Relaxed crystal structures

HfNbSi2 (I4/mmm), relaxed in r2SCAN:
{"group": "I4/mmm", "cell": {"a": 3.758, "c": 19.226}, "sites": [["Hf", "4e", 0, 0, 0.1419], ["Nb", "4c", 0, 0.5, 0], ["Si", "4d", 0, 0.5, 0.25], ["Si", "4e", 0, 0, 0.3983]]}

HfNbSi2 (Pmc21), relaxed in r2SCAN:
{"group": "Pmc2_1", "cell": {"a": 3.753, "b": 5.127, "c": 6.696}, "sites": [["Hf", "2a", 0, 0.8781, 0.179], ["Nb", "2b", 0.5, 0.6292, 0.828], ["Si", "2a", 0, 0.3895, 0.0472], ["Si", "2b", 0.5, 0.1167, 0.9602]]}

HfNbSi2 (Pmma), relaxed in r2SCAN:
{"group": "Pmma", "cell": {"a": 3.724, "b": 3.604, "c": 9.587}, "sites": [["Hf", "2f", 0.25, 0.5, 0.8534], ["Nb", "2e", 0.25, 0, 0.3583], ["Si", "2e", 0.25, 0, 0.0818], ["Si", "2f", 0.25, 0.5, 0.5767]]}

HfNbSi2 (P4/mbm), relaxed in r2SCAN:
{"group": "P4/mbm", "cell": {"a": 6.835, "c": 11.161}, "sites": [["Hf", "8k", 0.1717, 0.6717, 0.3214], ["Nb", "4g", 0.1709, 0.6709, 0], ["Nb", "4e", 0, 0, 0.1502], ["Si", "8k", 0.3739, 0.8739, 0.1559], ["Si", "4e", 0, 0, 0.3963], ["Si", "4h", 0.3746, 0.8746, 0.5]]}

HfNbSi2 (Pc), relaxed in r2SCAN:
{"group": "Pc", "cell": {"a": 14.302, "b": 6.858, "c": 6.74, "beta": 99.17}, "sites": [["Si", "2a", 0.037, 0.7158, 0.352], ["Si", "2a", 0.9674, 0.7845, 0.6699], ["Hf", "2a", 0.0887, 0.9223, 0.0367], ["Hf", "2a", 0.9154, 0.5776, 0.9845], ["Nb", "2a", 0.116, 0.5732, 0.7099], ["Nb", "2a", 0.8882, 0.9253, 0.3102], ["Nb", "2a", 0.2285, 0.7486, 0.4199], ["Nb", "2a", 0.7763, 0.7512, 0.6019], ["Si", "2a", 0.2288, 0.1177, 0.2902], ["Si", "2a", 0.7749, 0.3831, 0.7307], ["Si", "2a", 0.2337, 0.3694, 0.5454], ["Si", "2a", 0.7711, 0.1321, 0.4759], ["Hf", "2a", 0.3648, 0.922, 0.1337], ["Nb", "2a", 0.6442, 0.5756, 0.8895], ["Hf", "2a", 0.3642, 0.5774, 0.7923], ["Hf", "2a", 0.6419, 0.9199, 0.2304], ["Si", "2a", 0.4221, 0.7509, 0.4823], ["Si", "2a", 0.5851, 0.7403, 0.5453], ["Si", "2a", 0.505, 0.1357, 0.3784], ["Si", "2a", 0.5073, 0.3755, 0.6447]]}

HfNbSi2 (P1), relaxed in r2SCAN:
{"group": "P1", "cell": {"a": 6.768, "b": 6.899, "c": 8.08, "alpha": 63.99, "beta": 78.66, "gamma": 90.61}, "sites": [["Nb", "1a", 0, 0, 0], ["Nb", "1a", 0.5005, 0.4994, 0.0008], ["Si", "1a", 0.378, 0.1234, -0.0011], ["Si", "1a", 0.6243, 0.8776, 0.0029], ["Si", "1a", 0.8764, 0.3782, -0.0031], ["Si", "1a", 0.1247, 0.6207, 0.0003], ["Hf", "1a", 0.1091, 0.1853, 0.2663], ["Hf", "1a", 0.61, 0.0441, 0.2652], ["Hf", "1a", 0.8895, 0.814, 0.7347], ["Hf", "1a", 0.3908, 0.9565, 0.7385], ["Hf", "1a", 0.2656, 0.6845, 0.2518], ["Nb", "1a", 0.7764, 0.5588, 0.2321], ["Nb", "1a", 0.7319, 0.3097, 0.7563], ["Nb", "1a", 0.2262, 0.4377, 0.7668], ["Si", "1a", 0.9061, 0.7769, 0.3985], ["Si", "1a", 0.428, 0.3161, 0.3957], ["Si", "1a", 0.0853, 0.2286, 0.6015], ["Si", "1a", 0.5723, 0.6786, 0.6104], ["Si", "1a", 0.2498, 0.8181, 0.5057], ["Si", "1a", 0.7526, 0.1853, 0.5012]]}

HfNbSi2 (P21/c), relaxed in r2SCAN:
{"group": "P2_1/c", "cell": {"a": 28.153, "b": 6.893, "c": 6.736, "beta": 94.44}, "sites": [["Si", "4e", 0.0175, 0.9667, 0.3357], ["Hf", "4e", 0.0432, 0.1712, 0.0123], ["Nb", "4e", 0.0574, 0.8218, 0.6796], ["Nb", "4e", 0.1145, 0.0001, 0.3678], ["Si", "4e", 0.112, 0.3745, 0.2415], ["Si", "4e", 0.117, 0.6257, 0.4939], ["Nb", "4e", 0.1716, 0.1787, 0.0557], ["Hf", "4e", 0.186, 0.8287, 0.7234], ["Si", "4e", 0.2115, 0.0337, 0.3999], ["Si", "4e", 0.2466, 0.9672, 0.0718], ["Hf", "4e", 0.2721, 0.1711, 0.7473], ["Nb", "4e", 0.2861, 0.8216, 0.4154], ["Nb", "4e", 0.3433, -0.0016, 0.105], ["Si", "4e", 0.341, 0.3731, 0.9762], ["Si", "4e", 0.346, 0.6255, 0.2312], ["Hf", "4e", 0.405, 0.1794, 0.7931], ["Hf", "4e", 0.4158, 0.8338, 0.4619], ["Si", "4e", 0.4445, 0.0078, 0.1299], ["Si", "4e", 0.4792, 0.3369, 0.0145], ["Si", "4e", 0.4746, 0.5813, 0.2966]]}

HfNbSi2 (Pbam), relaxed in r2SCAN:
{"group": "Pbam", "cell": {"a": 9.628, "b": 10.46, "c": 8.069}, "sites": [["Hf", "8i", 0.1685, 0.9546, 0.2466], ["Hf", "4g", 0.3333, 0.1801, 0], ["Nb", "8i", 0.0846, 0.247, 0.2644], ["Nb", "4f", 0, 0.5, 0.2262], ["Si", "8i", 0.3326, 0.1778, 0.3483], ["Si", "4g", 0.1506, 0.3899, 0], ["Si", "4h", 0.1256, 0.4294, 0.5], ["Si", "4g", 0.0389, 0.1127, 0], ["Si", "4h", 0.0164, 0.107, 0.5]]}

HfNbSi2 (Pmn21), relaxed in r2SCAN:
{"group": "Pmn2_1", "cell": {"a": 3.745, "b": 6.7, "c": 5.133}, "sites": [["Hf", "2a", 0, 0.9258, 0.125], ["Nb", "2a", 0, 0.4255, 0.3733], ["Si", "2a", 0, 0.784, 0.6359], ["Si", "2a", 0, 0.3016, 0.8601]]}

HfNbSi2 (P21/m), relaxed in r2SCAN:
{"group": "P2_1/m", "cell": {"a": 6.695, "b": 3.755, "c": 5.129, "beta": 91.04}, "sites": [["Hf", "2e", 0.1752, 0.25, 0.1267], ["Nb", "2e", 0.6785, 0.25, 0.3703], ["Si", "2e", 0.0454, 0.25, 0.6359], ["Si", "2e", 0.5401, 0.25, 0.8567]]}

HfNbSi2 (Pmmn), relaxed in r2SCAN:
{"group": "Pmmn", "origin": 2, "cell": {"a": 3.595, "b": 3.73, "c": 9.597}, "sites": [["Hf", "2a", 0.25, 0.25, 0.1064], ["Si", "2a", 0.25, 0.25, 0.8224], ["Si", "2b", 0.25, 0.75, 0.6659], ["Nb", "2b", 0.25, 0.75, 0.3947]]}

HfNbSi2 (P21/m), relaxed in r2SCAN:
{"group": "P2_1/m", "cell": {"a": 7.225, "b": 3.707, "c": 5.131, "beta": 110.68}, "sites": [["Hf", "2e", 0.0715, 0.25, 0.2892], ["Nb", "2e", 0.5734, 0.25, 0.2875], ["Si", "2e", 0.2972, 0.75, 0.1638], ["Si", "2e", 0.7814, 0.75, 0.1522]]}

HfNbSi2 (P21/c), no spin, relaxed in r2SCAN:
{"group": "P2_1/c", "cell": {"a": 28.338, "b": 6.926, "c": 6.695, "beta": 94.02}, "sites": [["Si", "4e", 0.0179, 0.9746, 0.3306], ["Nb", "4e", 0.0423, 0.1743, 0.0061], ["Hf", "4e", 0.0575, 0.8185, 0.6783], ["Nb", "4e", 0.1149, 0.0001, 0.3686], ["Si", "4e", 0.1094, 0.3709, 0.2435], ["Si", "4e", 0.1204, 0.6292, 0.4938], ["Hf", "4e", 0.1724, 0.1814, 0.0591], ["Nb", "4e", 0.1873, 0.8259, 0.7311], ["Si", "4e", 0.2117, 0.025, 0.4066], ["Si", "4e", 0.2478, 0.9748, 0.0671], ["Nb", "4e", 0.2731, 0.1761, 0.7454], ["Hf", "4e", 0.2869, 0.8201, 0.4159], ["Nb", "4e", 0.3443, -0.001, 0.1056], ["Si", "4e", 0.3406, 0.3683, 0.978], ["Si", "4e", 0.3482, 0.6223, 0.2327], ["Hf", "4e", 0.4057, 0.1811, 0.7933], ["Hf", "4e", 0.4169, 0.8346, 0.4623], ["Si", "4e", 0.4447, 0.0068, 0.1281], ["Si", "4e", 0.4792, 0.3362, 0.0168], ["Si", "4e", 0.475, 0.5803, 0.2968]]}
